Relaxed structures from a DFT study of RuO4 adsorbed on hydroxylated α-Al2O3(0001), with 15.3 bridging OH per nm²

They can include metastable forms and reference structures, such as a clean host or a free molecule. Learned potentials proposed many of the starting structures, and made any amorphous part.

A slab (Al49H21O88Ru), relaxed in r2SCAN+rVV10 with the first 35 atoms held:
159
Lattice="12.5758 0 0 -6.2879 10.891 0 0 0 24" pbc="T T F"
Al 0.001 0 5
Al 8.085 1.556 5
Al 3.594 3.112 5
Al -0.897 4.668 5
Al 7.187 6.224 5
Al 2.696 7.78 5
Al -1.796 9.335 5
O 11.002 0.59 5.137
O 1.299 1.069 5.137
O 3.871 1.453 5.137
O 6.511 2.146 5.137
O 9.383 2.625 5.137
O -0.621 3.009 5.137
O 2.019 3.702 5.137
O 4.892 4.181 5.137
O 7.464 4.565 5.137
O -2.472 5.258 5.137
O 0.401 5.737 5.137
O 2.972 6.121 5.137
O 5.612 6.814 5.137
O -4.091 7.293 5.137
O -1.519 7.677 5.137
O 1.121 8.369 5.137
O 3.994 8.848 5.137
O 6.565 9.233 5.137
O -3.37 9.925 5.137
O -0.498 10.404 5.137
O 2.074 10.789 5.137
Al 5.391 1.038 6.002
Al 0.899 2.594 6.002
Al 8.984 4.149 6.002
Al 4.492 5.705 6.002
Al 0.001 7.261 6.002
Al -4.49 8.817 6.002
Al 3.594 10.373 6.002
Al 2.696 0.519 6.281
Al 10.78 2.075 6.28
Al 6.289 3.631 6.281
Al 1.797 5.187 6.28
Al -2.694 6.742 6.281
Al 5.391 8.298 6.281
Al 0.899 9.854 6.28
O 4.275 0.065 7.282
O 6.788 0.558 7.278
O 9.597 0.933 7.278
O -0.217 1.622 7.279
O 2.298 2.115 7.278
O 5.105 2.488 7.28
O 7.869 3.177 7.28
O 10.382 3.671 7.277
O 0.615 4.045 7.278
O 3.377 4.733 7.28
O 5.891 5.226 7.278
O 8.699 5.601 7.279
O -1.114 6.289 7.28
O 1.399 6.782 7.277
O 4.209 7.156 7.279
O 6.971 7.845 7.28
O -3.093 8.34 7.279
O -0.283 8.713 7.279
O 2.479 9.4 7.28
O 4.992 9.894 7.277
O -4.773 10.268 7.28
Al 0.001 -0.001 8.149
Al 8.085 1.554 8.15
Al 3.593 3.111 8.152
Al -0.897 4.667 8.15
Al 7.188 6.223 8.152
Al 2.697 7.777 8.15
Al -1.795 9.334 8.15
Al 5.387 1.039 8.611
Al 0.896 2.595 8.611
Al 8.98 4.15 8.611
Al 4.49 5.705 8.612
Al -0.001 7.261 8.611
Al -4.493 8.819 8.613
Al 3.592 10.372 8.611
O 8.361 0.12 9.461
O 11.184 0.477 9.466
O 1.109 0.962 9.459
O 3.866 1.669 9.469
O 6.697 2.034 9.463
O 9.198 2.52 9.465
O -0.622 3.233 9.463
O 2.204 3.592 9.463
O 4.705 4.073 9.465
O 7.463 4.789 9.463
O -2.289 5.145 9.466
O 0.214 5.633 9.465
O 2.971 6.343 9.464
O 5.797 6.701 9.467
O 8.299 7.189 9.467
O -1.524 7.9 9.458
O 1.308 8.257 9.463
O 3.809 8.743 9.466
O 6.563 9.455 9.463
O -3.184 9.817 9.477
O -0.687 10.301 9.473
Al 2.685 0.518 10.391
Al 10.781 2.073 10.386
Al 6.291 3.63 10.386
Al 1.798 5.184 10.386
Al -2.695 6.74 10.387
Al 5.392 8.296 10.388
Al 0.906 9.852 10.386
Al 12.552 0.019 10.72
Al 8.066 1.578 10.72
Al 3.573 3.132 10.724
Al -0.922 4.687 10.721
Al 7.164 6.243 10.725
Al 2.676 7.798 10.721
Al -1.812 9.348 10.72
O -0.265 8.868 11.544
O 6.937 0.443 11.598
H 4.839 0.612 11.609
O 9.604 1.098 11.566
O -0.423 1.542 11.623
O 2.427 2.006 11.578
H 0.329 2.159 11.636
O 5.117 2.652 11.552
O 7.66 3.096 11.627
O -2.047 3.555 11.607
O 0.619 4.214 11.569
O 3.169 4.651 11.629
O 6.036 5.11 11.604
O 8.706 5.769 11.568
O -1.322 6.209 11.624
O 1.549 6.668 11.611
H -0.568 6.823 11.641
O 4.216 7.321 11.567
O 6.763 7.765 11.629
O -2.94 8.226 11.609
O 2.274 9.32 11.627
O 5.14 9.779 11.609
O -4.769 10.439 11.566
H 8.412 3.711 11.653
H 3.925 5.262 11.654
H 7.516 8.38 11.652
H 3.025 9.936 11.653
O -2.196 10.877 11.661
H 7.295 0.172 12.446
H -1.657 3.273 12.438
H 6.407 4.822 12.441
H 1.944 6.382 12.437
H -2.553 7.952 12.444
H 5.529 9.5 12.441
H 9.77 1.351 12.474
H 2.656 1.778 12.48
H 5.313 2.816 12.473
H 0.778 4.481 12.474
H 8.876 6.023 12.475
H 4.387 7.572 12.474
H -0.08 9.011 12.471
H -4.626 10.701 12.478
O 5.333 1.073 14.002
O 2.603 0.409 14.115
O -1.712 9.269 14.057
Ru -2.103 10.844 14.521
O -2.039 10.855 16.202

A slab (Al49H21O88Ru), relaxed in r2SCAN+rVV10 with the first 35 atoms held:
159
Lattice="12.5758 0 0 -6.2879 10.891 0 0 0 24" pbc="T T F"
Al 0.001 0 5
Al 8.085 1.556 5
Al 3.594 3.112 5
Al -0.897 4.668 5
Al 7.187 6.224 5
Al 2.696 7.78 5
Al -1.796 9.335 5
O 11.002 0.59 5.137
O 1.299 1.069 5.137
O 3.871 1.453 5.137
O 6.511 2.146 5.137
O 9.383 2.625 5.137
O -0.621 3.009 5.137
O 2.019 3.702 5.137
O 4.892 4.181 5.137
O 7.464 4.565 5.137
O -2.472 5.258 5.137
O 0.401 5.737 5.137
O 2.972 6.121 5.137
O 5.612 6.814 5.137
O -4.091 7.293 5.137
O -1.519 7.677 5.137
O 1.121 8.369 5.137
O 3.994 8.848 5.137
O 6.565 9.233 5.137
O -3.37 9.925 5.137
O -0.498 10.404 5.137
O 2.074 10.789 5.137
Al 5.391 1.038 6.002
Al 0.899 2.594 6.002
Al 8.984 4.149 6.002
Al 4.492 5.705 6.002
Al 0.001 7.261 6.002
Al -4.49 8.817 6.002
Al 3.594 10.373 6.002
Al 2.696 0.519 6.281
Al 10.78 2.075 6.281
Al 6.289 3.631 6.28
Al 1.797 5.187 6.281
Al -2.694 6.743 6.28
Al 5.39 8.299 6.282
Al 0.899 9.854 6.28
O 4.276 0.066 7.28
O 6.789 0.559 7.277
O 9.598 0.933 7.279
O -0.216 1.621 7.28
O 2.297 2.117 7.279
O 5.107 2.49 7.279
O 7.869 3.177 7.28
O 10.382 3.671 7.277
O 0.616 4.044 7.28
O 3.377 4.732 7.282
O 5.89 5.226 7.278
O 8.699 5.6 7.278
O -1.115 6.289 7.279
O 1.399 6.782 7.278
O 4.207 7.155 7.28
O 6.97 7.845 7.28
O -3.092 8.339 7.278
O -0.283 8.712 7.278
O 2.479 9.401 7.28
O 4.992 9.894 7.279
O -4.775 10.269 7.279
Al -0.897 4.667 8.15
Al 0.002 0 8.152
Al 8.087 1.554 8.15
Al 3.595 3.11 8.15
Al 7.187 6.222 8.15
Al 2.694 7.778 8.152
Al -1.795 9.334 8.15
Al 5.388 1.038 8.611
Al 0.897 2.595 8.613
Al 8.981 4.149 8.611
Al 4.488 5.707 8.612
Al -0.003 7.262 8.611
Al -4.494 8.818 8.611
Al 3.592 10.372 8.612
O 8.361 0.12 9.464
O 11.186 0.477 9.468
O 1.112 0.965 9.467
O 3.865 1.676 9.458
O 6.698 2.033 9.464
O 9.198 2.52 9.466
O -0.623 3.231 9.463
O 2.205 3.594 9.477
O 4.702 4.078 9.473
O 7.462 4.787 9.462
O -2.29 5.145 9.466
O 0.21 5.63 9.46
O 2.967 6.337 9.47
O 5.798 6.702 9.464
O 8.299 7.187 9.465
O -1.521 7.901 9.463
O 1.306 8.26 9.463
O 3.807 8.74 9.466
O 6.564 9.456 9.463
O -3.187 9.813 9.466
O -0.684 10.3 9.465
Al 2.695 0.517 10.387
Al 10.782 2.073 10.389
Al 6.295 3.628 10.387
Al 1.787 5.186 10.392
Al -2.693 6.741 10.386
Al 5.393 8.297 10.387
Al 0.899 9.852 10.387
Al 12.554 0.02 10.725
Al 8.065 1.575 10.721
Al 3.577 3.124 10.721
Al -0.922 4.687 10.72
Al 7.167 6.245 10.721
Al 2.675 7.799 10.725
Al -1.82 9.355 10.721
O 5.125 2.644 11.544
O 6.94 0.444 11.611
H 4.82 0.6 11.642
O 9.605 1.099 11.569
O -0.422 1.542 11.629
O 2.448 2.003 11.608
O 7.663 3.097 11.627
O -2.045 3.555 11.61
O 0.62 4.216 11.566
O 6.038 5.111 11.599
H 3.94 5.279 11.613
O 8.706 5.765 11.566
O -1.322 6.21 11.623
O 1.529 6.673 11.578
H -0.569 6.826 11.637
O 4.218 7.32 11.553
O 6.762 7.763 11.627
O -2.945 8.223 11.608
O -0.28 8.883 11.57
O 2.27 9.319 11.63
O 5.138 9.778 11.605
O -4.768 10.436 11.568
O -2.221 10.877 11.624
H 0.33 2.157 11.651
H 8.414 3.714 11.653
O 3.192 4.653 11.662
H 7.515 8.379 11.654
H 3.027 9.929 11.654
H 7.338 0.157 12.436
H 2.833 1.728 12.444
H -1.652 3.276 12.44
H 6.395 4.84 12.447
H -2.554 7.939 12.437
H 5.509 9.49 12.442
H 9.773 1.356 12.474
H 5.308 2.788 12.471
H 0.762 4.479 12.478
H 8.874 6.017 12.474
H 1.762 6.444 12.48
H 4.413 7.482 12.475
H -0.122 9.153 12.474
H -4.597 10.688 12.475
O 4.424 5.734 14.014
O 3.668 3.039 14.063
O 1.696 5.07 14.121
Ru 3.276 4.614 14.53
O 3.337 4.622 16.212
